Relaxed structures from a DFT study of C at the Σ3 (112)[1-10] symmetric tilt grain boundary in fcc Cu

They can include metastable forms and reference structures, such as a clean host or a free molecule. Learned potentials proposed many of the starting structures, and made any amorphous part.

A periodic cell (1 C and 231 Cu atoms), relaxed in r2SCAN with the first 20 atoms held:
232
Lattice="5.0567 6.1932 0 -5.0567 6.1932 0 0 0 42.5377" pbc="T T T"
Cu 0 0.061 0.922
Cu -1.264 4.151 0.874
Cu 1.264 4.15 0.874
Cu -2.528 6.254 0.922
Cu 0 6.254 0.922
Cu 2.528 6.254 0.922
Cu -1.264 10.344 0.874
Cu 1.264 10.344 0.874
Cu -2.529 3.63 40.982
Cu 0 3.63 40.982
Cu 2.529 3.63 40.982
Cu 0 9.823 40.982
Cu -3.793 5.758 41.424
Cu -1.264 5.758 41.424
Cu 1.264 5.758 41.424
Cu 3.793 5.758 41.424
Cu -1.264 1.926 42.401
Cu 1.264 1.926 42.401
Cu -1.264 8.119 42.401
Cu 1.264 8.119 42.401
Cu 0.001 2.327 2.026
Cu -2.527 8.52 2.027
Cu 0.001 8.52 2.026
Cu 2.529 8.52 2.027
Cu -3.792 6.574 2.958
Cu -1.263 6.574 2.958
Cu 1.265 6.574 2.958
Cu 3.793 6.573 2.958
Cu -2.527 4.488 3.246
Cu 0.002 4.488 3.246
Cu 2.53 4.488 3.245
Cu 0.002 10.681 3.245
Cu -1.263 2.522 4.215
Cu 1.265 2.522 4.215
Cu -1.263 8.715 4.216
Cu 1.264 8.715 4.216
Cu 0 0.469 5.034
Cu -2.529 6.661 5.034
Cu 0 6.661 5.033
Cu 2.528 6.662 5.033
Cu -1.266 4.597 5.565
Cu 1.263 4.597 5.566
Cu -1.266 10.79 5.565
Cu 1.262 10.79 5.566
Cu -0.002 2.56 6.403
Cu -2.53 8.753 6.404
Cu -0.002 8.753 6.406
Cu 2.526 8.753 6.404
Cu -3.796 6.681 7.164
Cu -1.268 6.681 7.163
Cu 1.26 6.681 7.163
Cu 3.789 6.681 7.163
Cu -2.534 4.62 7.812
Cu -0.006 4.62 7.812
Cu 2.523 4.621 7.811
Cu -0.006 10.813 7.812
Cu -1.27 2.565 8.592
Cu 1.258 2.565 8.592
Cu -1.271 8.758 8.594
Cu 1.259 8.758 8.593
Cu -0.007 0.496 9.329
Cu -2.535 6.691 9.328
Cu -0.008 6.69 9.329
Cu 2.521 6.691 9.328
Cu -1.273 4.629 10.025
Cu 1.255 4.629 10.024
Cu -1.274 10.822 10.025
Cu 1.255 10.822 10.025
Cu -0.009 2.568 10.782
Cu -2.539 8.762 10.784
Cu -0.01 8.762 10.782
Cu 2.52 8.762 10.782
Cu -3.803 6.698 11.509
Cu -1.275 6.697 11.51
Cu 1.253 6.698 11.508
Cu 3.781 6.697 11.507
Cu -2.541 4.634 12.221
Cu -0.011 4.632 12.221
Cu 2.516 4.634 12.222
Cu -0.014 10.828 12.222
Cu -1.275 2.572 12.977
Cu 1.252 2.573 12.983
Cu -1.278 8.767 12.978
Cu 1.251 8.767 12.976
Cu -0.015 0.512 13.691
Cu -2.544 6.704 13.694
Cu -0.013 6.702 13.69
Cu 2.515 6.703 13.69
Cu -1.28 4.639 14.406
Cu 1.253 4.638 14.414
Cu 3.775 4.64 14.415
Cu 1.245 10.833 14.41
Cu -0.016 2.58 15.187
Cu -2.542 8.774 15.188
Cu -0.017 8.771 15.181
Cu 2.514 8.77 15.173
Cu -3.813 6.712 15.872
Cu -1.281 6.72 15.865
Cu 1.25 6.713 15.865
Cu 3.775 6.712 15.873
Cu -2.55 4.637 16.583
Cu 2.516 4.641 16.615
Cu -0.021 4.651 16.578
Cu -0.031 10.832 16.596
Cu -1.282 2.581 17.41
Cu 1.245 2.587 17.41
Cu -1.282 8.793 17.428
Cu 1.249 8.778 17.398
Cu -0.02 0.537 18.029
Cu -2.531 6.725 18.015
Cu -0.018 6.733 18.026
Cu 2.493 6.721 18.028
Cu -1.285 4.642 18.745
Cu 1.261 10.832 18.742
Cu 1.223 4.642 18.752
Cu 3.717 4.622 18.869
Cu -0.011 2.637 19.713
Cu -2.55 8.799 19.706
Cu -0.018 8.815 19.731
Cu 2.523 8.801 19.694
Cu -1.257 6.69 20.144
Cu -3.748 6.742 20.154
Cu 1.239 6.688 20.16
Cu 3.728 6.733 20.152
C -0.018 11.451 20.17
Cu -1.245 4.282 21.146
Cu 1.293 4.278 21.139
Cu 1.3 10.424 21.184
Cu -1.279 8.343 22.041
Cu -0.051 12.236 22.1
Cu -1.269 2.034 22.196
Cu 1.249 2.05 22.182
Cu 2.509 6.117 22.173
Cu -2.498 6.178 22.195
Cu -0.014 6.168 22.184
Cu 1.263 8.23 22.197
Cu -2.521 3.888 23.308
Cu 0.01 3.899 23.296
Cu 2.538 3.893 23.286
Cu -0.015 10.058 23.307
Cu -1.267 5.833 24.229
Cu 1.266 5.846 24.212
Cu -3.818 5.853 24.177
Cu 3.793 5.856 24.191
Cu -0.006 1.744 24.525
Cu -2.53 7.929 24.505
Cu -0.011 7.923 24.527
Cu 2.523 7.929 24.561
Cu -1.262 3.708 25.491
Cu 1.262 3.715 25.487
Cu -1.272 9.912 25.473
Cu 1.261 9.914 25.486
Cu -2.543 5.775 26.28
Cu 0.001 5.775 26.294
Cu 2.53 5.778 26.291
Cu -0.006 11.972 26.282
Cu 1.26 1.646 26.834
Cu -1.271 7.839 26.829
Cu 1.258 7.84 26.844
Cu -1.264 1.643 26.85
Cu -2.531 3.687 27.671
Cu -0.002 3.687 27.675
Cu 2.526 3.687 27.667
Cu -0.007 9.881 27.664
Cu -3.797 5.761 28.421
Cu -1.27 5.761 28.419
Cu 1.262 5.76 28.428
Cu 3.791 5.758 28.427
Cu -0.001 1.628 29.085
Cu -2.532 7.821 29.077
Cu -0.004 7.821 29.079
Cu 2.527 7.82 29.082
Cu -1.268 3.685 29.858
Cu 1.264 3.684 29.857
Cu -1.266 9.876 29.856
Cu 1.26 9.877 29.854
Cu -2.531 5.751 30.591
Cu -0.003 5.751 30.591
Cu 2.527 5.75 30.594
Cu -0.001 11.944 30.593
Cu -1.265 1.62 31.292
Cu 1.264 1.619 31.292
Cu -1.266 7.812 31.289
Cu 1.263 7.812 31.289
Cu -2.531 3.68 32.045
Cu -0.001 3.68 32.045
Cu 2.528 3.68 32.047
Cu -0.001 9.874 32.046
Cu -3.793 5.744 32.775
Cu -1.265 5.744 32.774
Cu 1.262 5.744 32.774
Cu 3.792 5.745 32.775
Cu 0 1.615 33.486
Cu -2.528 7.808 33.486
Cu 0 7.809 33.484
Cu 2.528 7.809 33.486
Cu -1.264 3.677 34.24
Cu 1.264 3.677 34.242
Cu -1.264 9.87 34.242
Cu 1.264 9.87 34.242
Cu -2.528 5.74 34.959
Cu 0 5.739 34.959
Cu 2.528 5.739 34.959
Cu 0 11.933 34.959
Cu -1.263 1.612 35.672
Cu 1.265 1.612 35.673
Cu -1.263 7.805 35.672
Cu 1.264 7.806 35.672
Cu -2.527 3.674 36.447
Cu 0.001 3.674 36.448
Cu 2.529 3.674 36.448
Cu 0.001 9.867 36.448
Cu -3.791 5.732 37.139
Cu -1.263 5.732 37.14
Cu 1.265 5.732 37.14
Cu 3.794 5.732 37.139
Cu 0.002 1.611 37.849
Cu -2.526 7.803 37.848
Cu 0.002 7.803 37.849
Cu 2.53 7.804 37.848
Cu -1.263 3.67 38.676
Cu 1.266 3.67 38.677
Cu -1.263 9.863 38.676
Cu 1.266 9.863 38.676
Cu -2.527 5.721 39.304
Cu 0.001 5.721 39.304
Cu 2.53 5.722 39.304
Cu 0.002 11.915 39.304
Cu -1.261 1.607 40.011
Cu 1.268 1.607 40.011
Cu -1.261 7.8 40.011
Cu 1.267 7.801 40.011

A slab (1 C and 232 Cu atoms), relaxed in r2SCAN with the first 20 atoms held:
233
Lattice="5.0567 6.1932 0 -5.0567 6.1932 0 0 0 54.39" pbc="T T F"
Cu -2.526 3.67 26.237
Cu 0.003 3.67 26.237
Cu 2.531 3.67 26.237
Cu 0.003 9.863 26.237
Cu -3.79 5.796 26.675
Cu -1.262 5.796 26.675
Cu 1.267 5.796 26.675
Cu 3.795 5.796 26.675
Cu -1.262 1.969 27.656
Cu 1.267 1.969 27.656
Cu -1.262 8.162 27.656
Cu 1.267 8.162 27.656
Cu 0.003 0.103 28.703
Cu -1.262 4.193 28.675
Cu 1.267 4.193 28.675
Cu -2.526 6.297 28.703
Cu 0.003 6.297 28.703
Cu 2.531 6.297 28.703
Cu -1.262 10.386 28.675
Cu 1.267 10.386 28.675
Cu -1.284 3.767 6.471
Cu 1.244 3.767 6.471
Cu -1.284 9.96 6.471
Cu 1.244 9.96 6.471
Cu -2.549 5.794 7.099
Cu -0.02 5.794 7.099
Cu 2.508 5.794 7.099
Cu -0.02 11.987 7.099
Cu -1.285 1.644 7.754
Cu 1.243 1.644 7.754
Cu -1.285 7.838 7.754
Cu 1.243 7.838 7.754
Cu -2.549 3.696 8.554
Cu -0.021 3.696 8.554
Cu 2.508 3.696 8.554
Cu -0.021 9.889 8.554
Cu -3.813 5.797 9.266
Cu -1.284 5.797 9.266
Cu 1.244 5.797 9.266
Cu 3.772 5.797 9.266
Cu -0.019 1.66 9.985
Cu -2.547 7.853 9.985
Cu -0.019 7.853 9.985
Cu 2.509 7.853 9.985
Cu -1.282 3.729 10.724
Cu 1.246 3.729 10.724
Cu -1.282 9.923 10.724
Cu 1.246 9.923 10.724
Cu -2.545 5.794 11.453
Cu -0.016 5.794 11.453
Cu 2.512 5.794 11.453
Cu -0.016 11.987 11.453
Cu -1.28 1.664 12.178
Cu 1.249 1.664 12.178
Cu -1.28 7.857 12.178
Cu 1.249 7.857 12.178
Cu -2.544 3.727 12.913
Cu -0.015 3.727 12.913
Cu 2.513 3.727 12.913
Cu -0.015 9.921 12.913
Cu -3.807 5.792 13.644
Cu -1.279 5.792 13.644
Cu 1.25 5.792 13.644
Cu 3.778 5.792 13.644
Cu -0.013 1.662 14.371
Cu -2.541 7.855 14.371
Cu -0.013 7.855 14.371
Cu 2.515 7.855 14.371
Cu -1.276 3.725 15.102
Cu 1.253 3.725 15.102
Cu -1.276 9.918 15.102
Cu 1.253 9.918 15.102
Cu -2.539 5.788 15.833
Cu -0.011 5.788 15.833
Cu 2.518 5.788 15.833
Cu -0.01 11.981 15.833
Cu -1.274 1.659 16.56
Cu 1.254 1.659 16.56
Cu -1.274 7.852 16.56
Cu 1.254 7.852 16.56
Cu -2.538 3.722 17.296
Cu -0.009 3.722 17.296
Cu 2.519 3.722 17.296
Cu -0.009 9.915 17.296
Cu -3.8 5.784 18.023
Cu -1.272 5.784 18.023
Cu 1.256 5.784 18.023
Cu 3.785 5.784 18.022
Cu -0.006 1.656 18.745
Cu -2.535 7.849 18.745
Cu -0.007 7.849 18.745
Cu 2.522 7.849 18.745
Cu -1.27 3.719 19.495
Cu 1.259 3.719 19.495
Cu -1.27 9.912 19.495
Cu 1.259 9.912 19.495
Cu -2.533 5.78 20.211
Cu -0.005 5.78 20.21
Cu 2.523 5.78 20.21
Cu -0.005 11.973 20.21
Cu -1.268 1.653 20.928
Cu 1.26 1.653 20.928
Cu -1.268 7.846 20.928
Cu 1.26 7.846 20.928
Cu -2.531 3.715 21.702
Cu -0.003 3.715 21.702
Cu 2.525 3.715 21.702
Cu -0.003 9.908 21.702
Cu -3.794 5.772 22.392
Cu -1.266 5.772 22.392
Cu 1.262 5.772 22.392
Cu 3.791 5.772 22.392
Cu -0.001 1.65 23.104
Cu -2.529 7.844 23.104
Cu -0.001 7.844 23.104
Cu 2.528 7.843 23.104
Cu -1.264 3.71 23.931
Cu 1.264 3.71 23.931
Cu -1.264 9.903 23.931
Cu 1.264 9.903 23.931
Cu -2.527 5.762 24.556
Cu 0.001 5.762 24.555
Cu 2.529 5.762 24.555
Cu 0.001 11.955 24.556
Cu -1.262 1.648 25.266
Cu 1.266 1.648 25.266
Cu -1.262 7.841 25.266
Cu 1.266 7.841 25.265
Cu 0.004 2.363 29.82
Cu -2.524 8.556 29.82
Cu 0.004 8.556 29.819
Cu 2.532 8.556 29.818
Cu -3.788 6.604 30.742
Cu -1.26 6.604 30.742
Cu 1.268 6.604 30.742
Cu 3.797 6.603 30.742
Cu -2.523 4.519 31.042
Cu 0.005 4.519 31.044
Cu 2.533 4.519 31.044
Cu 0.005 10.713 31.044
Cu -1.26 2.549 32.007
Cu 1.268 2.549 32.006
Cu -1.259 8.741 32.006
Cu 1.27 8.742 32.007
Cu 0.004 0.493 32.82
Cu -2.525 6.686 32.821
Cu 0.004 6.685 32.82
Cu 2.532 6.685 32.82
Cu -1.262 4.622 33.359
Cu 1.267 4.622 33.361
Cu -1.262 10.815 33.36
Cu 1.267 10.815 33.359
Cu 0.002 2.584 34.195
Cu -2.526 8.777 34.194
Cu 0.003 8.777 34.195
Cu 2.531 8.776 34.197
Cu -3.791 6.706 34.953
Cu -1.263 6.706 34.953
Cu 1.265 6.705 34.951
Cu 3.795 6.704 34.951
Cu -2.528 4.644 35.603
Cu -0.002 4.644 35.603
Cu 2.529 4.644 35.605
Cu 0.002 10.837 35.603
Cu -1.264 2.588 36.384
Cu 1.264 2.589 36.379
Cu -1.264 8.783 36.38
Cu 1.264 8.782 36.384
Cu -0.001 0.521 37.119
Cu -2.53 6.713 37.12
Cu -0.002 6.714 37.119
Cu 2.526 6.714 37.114
Cu -3.795 4.653 37.819
Cu -1.267 4.653 37.819
Cu 1.259 4.653 37.816
Cu 3.791 4.653 37.816
Cu -0.001 2.592 38.57
Cu -2.532 8.785 38.566
Cu -0.006 8.786 38.569
Cu 2.526 8.785 38.57
Cu -3.796 6.719 39.301
Cu -1.268 6.72 39.3
Cu 1.263 6.72 39.296
Cu 3.787 6.72 39.296
Cu -2.533 4.657 40.021
Cu -0.005 4.657 40.021
Cu 2.524 4.655 40.013
Cu -0.005 10.85 40.021
Cu -1.267 2.595 40.755
Cu 1.262 2.595 40.759
Cu -1.272 8.788 40.759
Cu 1.257 8.789 40.755
Cu -0.008 0.531 41.479
Cu -2.534 6.723 41.487
Cu -0.004 6.723 41.479
Cu 2.522 6.722 41.483
Cu -3.802 4.665 42.22
Cu -1.269 4.664 42.22
Cu 1.259 4.66 42.213
Cu 3.784 4.661 42.212
Cu -0.006 2.599 42.943
Cu -0.01 8.792 42.942
Cu 2.521 8.79 42.934
Cu -2.537 8.795 42.956
Cu -3.804 6.733 43.672
Cu -1.27 6.733 43.672
Cu 1.254 6.726 43.668
Cu 3.786 6.726 43.669
Cu -2.538 4.652 44.404
Cu -0.006 4.657 44.415
Cu 2.519 4.663 44.404
Cu -0.013 10.85 44.414
Cu -1.273 2.6 45.122
Cu 1.255 2.602 45.141
Cu -1.275 8.795 45.141
Cu 1.252 8.793 45.123
Cu -0.024 0.511 45.845
Cu -2.539 6.707 45.843
Cu 0.003 6.705 45.845
Cu 2.518 6.701 45.84
Cu 1.27 4.641 46.636
Cu 3.765 4.641 46.635
Cu -1.223 4.613 46.661
Cu 1.202 10.806 46.661
Cu 0 2.588 47.302
Cu -2.539 8.808 47.324
Cu -0.022 8.782 47.303
Cu 2.519 8.784 47.311
C -2.539 5.539 47.669
Cu 1.269 6.771 47.938
Cu 3.767 6.77 47.938
Cu -3.88 6.798 48.031
Cu -1.197 6.799 48.031

A slab (1 C and 232 Cu atoms), relaxed in r2SCAN with the first 20 atoms held:
233
Lattice="5.0567 6.1932 0 -5.0567 6.1932 0 0 0 54.39" pbc="T T F"
Cu -2.526 3.67 26.237
Cu 0.003 3.67 26.237
Cu 2.531 3.67 26.237
Cu 0.003 9.863 26.237
Cu -3.79 5.796 26.675
Cu -1.262 5.796 26.675
Cu 1.267 5.796 26.675
Cu 3.795 5.796 26.675
Cu -1.262 1.969 27.656
Cu 1.267 1.969 27.656
Cu -1.262 8.162 27.656
Cu 1.267 8.162 27.656
Cu 0.003 0.103 28.703
Cu -1.262 4.193 28.675
Cu 1.267 4.193 28.675
Cu -2.526 6.297 28.703
Cu 0.003 6.297 28.703
Cu 2.531 6.297 28.703
Cu -1.262 10.386 28.675
Cu 1.267 10.386 28.675
Cu 0.728 9.215 6.264
Cu 1.105 3.778 6.441
Cu -1.409 3.852 6.406
Cu -1.527 9.905 6.408
C -3.255 4.482 6.537
Cu 0.163 11.771 6.966
Cu 0.032 5.845 7.081
Cu 2.547 5.779 7.084
Cu -2.421 6.042 7.071
Cu -1.209 1.62 7.702
Cu 1.256 1.7 7.748
Cu -1.161 7.921 7.753
Cu 1.34 7.724 7.925
Cu -2.638 3.724 8.474
Cu -0.085 3.718 8.527
Cu 2.468 3.723 8.556
Cu -0.057 9.905 8.587
Cu -3.799 5.831 9.246
Cu 3.798 5.821 9.211
Cu -1.263 5.819 9.266
Cu 1.258 5.764 9.32
Cu 0.002 1.681 9.972
Cu -2.517 7.872 9.962
Cu 0.008 7.862 10.037
Cu 2.56 7.878 10.021
Cu -1.287 3.748 10.709
Cu 1.237 3.728 10.729
Cu -1.289 9.945 10.723
Cu 1.254 9.94 10.719
Cu -2.54 5.809 11.443
Cu -0.008 12.006 11.428
Cu -0.016 5.799 11.473
Cu 2.53 5.808 11.459
Cu -1.256 1.68 12.192
Cu 1.263 1.676 12.173
Cu -1.276 7.873 12.188
Cu 1.266 7.871 12.2
Cu -2.534 3.743 12.911
Cu -0.008 3.737 12.921
Cu 2.519 3.741 12.914
Cu -0.008 9.937 12.909
Cu -3.8 5.805 13.639
Cu -1.276 5.803 13.649
Cu 1.259 5.802 13.647
Cu 3.794 5.802 13.642
Cu 0.001 1.671 14.376
Cu -2.535 7.866 14.373
Cu -0.006 7.867 14.376
Cu 2.529 7.866 14.376
Cu -1.268 3.735 15.106
Cu 1.261 3.735 15.107
Cu -1.269 9.927 15.102
Cu 1.261 9.93 15.1
Cu -2.534 5.798 15.837
Cu -0.004 5.798 15.835
Cu 2.527 5.797 15.83
Cu -0.002 11.99 15.835
Cu -1.265 1.667 16.562
Cu 1.262 1.667 16.565
Cu -1.269 7.861 16.562
Cu 1.262 7.862 16.561
Cu -2.531 3.73 17.297
Cu -0.002 3.73 17.299
Cu 2.526 3.731 17.3
Cu -0.002 9.923 17.295
Cu -3.795 5.79 18.027
Cu -1.265 5.791 18.025
Cu 1.264 5.791 18.022
Cu 3.79 5.792 18.025
Cu -0.001 1.662 18.748
Cu -2.529 7.856 18.748
Cu -0.001 7.856 18.745
Cu 2.528 7.856 18.746
Cu -1.265 3.725 19.496
Cu 1.264 3.726 19.498
Cu -1.264 9.919 19.496
Cu 1.264 9.918 19.495
Cu -2.528 5.786 20.212
Cu 0.001 5.786 20.211
Cu 2.529 5.787 20.212
Cu 0 11.979 20.212
Cu -1.263 1.659 20.93
Cu 1.265 1.659 20.929
Cu -1.263 7.852 20.929
Cu 1.265 7.852 20.928
Cu -2.527 3.72 21.703
Cu 0.001 3.72 21.704
Cu 2.53 3.72 21.703
Cu 0.001 9.913 21.704
Cu -3.791 5.777 22.393
Cu -1.262 5.777 22.392
Cu 1.266 5.777 22.393
Cu 3.795 5.777 22.393
Cu 0.003 1.654 23.105
Cu -2.526 7.848 23.104
Cu 0.003 7.847 23.103
Cu 2.531 7.847 23.103
Cu -1.262 3.713 23.932
Cu 1.267 3.713 23.932
Cu -1.262 9.906 23.932
Cu 1.267 9.906 23.931
Cu -2.525 5.764 24.555
Cu 0.003 5.764 24.556
Cu 2.532 5.764 24.556
Cu 0.003 11.957 24.556
Cu -1.26 1.649 25.265
Cu 1.269 1.649 25.266
Cu -1.26 7.842 25.266
Cu 1.269 7.842 25.265
Cu 0.004 2.362 29.819
Cu -2.524 8.555 29.82
Cu 0.004 8.555 29.82
Cu 2.532 8.555 29.82
Cu -3.789 6.602 30.742
Cu -1.26 6.601 30.742
Cu 1.268 6.601 30.742
Cu 3.797 6.602 30.741
Cu -2.523 4.517 31.045
Cu 0.005 4.517 31.045
Cu 2.533 4.517 31.045
Cu 0.005 10.711 31.046
Cu -1.259 2.546 32.007
Cu 1.269 2.546 32.007
Cu -1.259 8.739 32.007
Cu 1.269 8.739 32.007
Cu 0.004 0.488 32.82
Cu -2.525 6.681 32.82
Cu 0.004 6.681 32.82
Cu 2.532 6.681 32.82
Cu -1.262 4.618 33.363
Cu 1.267 4.617 33.362
Cu -1.262 10.811 33.363
Cu 1.267 10.811 33.363
Cu 0.002 2.579 34.196
Cu -2.526 8.772 34.196
Cu 0.003 8.772 34.196
Cu 2.531 8.772 34.196
Cu -3.791 6.7 34.952
Cu -1.263 6.7 34.952
Cu 1.266 6.7 34.952
Cu 3.794 6.7 34.952
Cu -2.528 4.639 35.606
Cu 0 4.639 35.606
Cu 2.528 4.639 35.606
Cu 0 10.832 35.606
Cu -1.264 2.583 36.382
Cu 1.264 2.583 36.382
Cu -1.264 8.776 36.382
Cu 1.264 8.776 36.382
Cu -0.002 0.515 37.119
Cu -2.53 6.708 37.119
Cu -0.002 6.708 37.119
Cu 2.526 6.708 37.119
Cu -1.267 4.647 37.819
Cu 1.261 4.647 37.819
Cu 3.79 4.647 37.819
Cu 1.261 10.84 37.819
Cu -0.003 2.586 38.568
Cu -2.531 8.779 38.568
Cu -0.003 8.779 38.568
Cu 2.526 8.779 38.568
Cu -3.796 6.714 39.301
Cu -1.268 6.713 39.301
Cu 1.26 6.713 39.301
Cu 3.789 6.713 39.301
Cu -2.534 4.651 40.019
Cu -0.005 4.651 40.019
Cu 2.523 4.651 40.019
Cu -0.005 10.844 40.019
Cu -1.27 2.59 40.755
Cu 1.258 2.59 40.755
Cu -1.27 8.783 40.755
Cu 1.258 8.783 40.755
Cu -0.007 0.523 41.486
Cu -2.535 6.717 41.486
Cu -0.007 6.717 41.486
Cu 2.522 6.717 41.486
Cu -3.8 4.654 42.216
Cu -1.271 4.654 42.216
Cu 1.257 4.654 42.216
Cu 3.786 4.654 42.216
Cu -0.007 2.592 42.944
Cu -2.536 8.785 42.944
Cu -0.007 8.785 42.944
Cu 2.521 8.785 42.944
Cu -3.801 6.72 43.674
Cu -1.273 6.72 43.674
Cu 1.256 6.72 43.674
Cu 3.784 6.72 43.674
Cu -2.538 4.651 44.412
Cu -0.01 4.651 44.412
Cu 2.519 4.651 44.412
Cu -0.01 10.844 44.412
Cu -1.275 2.595 45.13
Cu 1.254 2.595 45.13
Cu -1.275 8.788 45.13
Cu 1.254 8.788 45.13
Cu -0.011 0.495 45.844
Cu -2.539 6.688 45.844
Cu -0.011 6.688 45.844
Cu 2.518 6.688 45.844
Cu -1.275 4.637 46.643
Cu 1.253 4.637 46.643
Cu 3.782 4.637 46.643
Cu 1.253 10.83 46.643
Cu -0.01 2.593 47.298
Cu -2.539 8.786 47.298
Cu -0.01 8.786 47.298
Cu 2.518 8.786 47.298
Cu -3.803 6.76 47.927
Cu -1.274 6.76 47.927
Cu 1.254 6.76 47.927
Cu 3.782 6.76 47.927
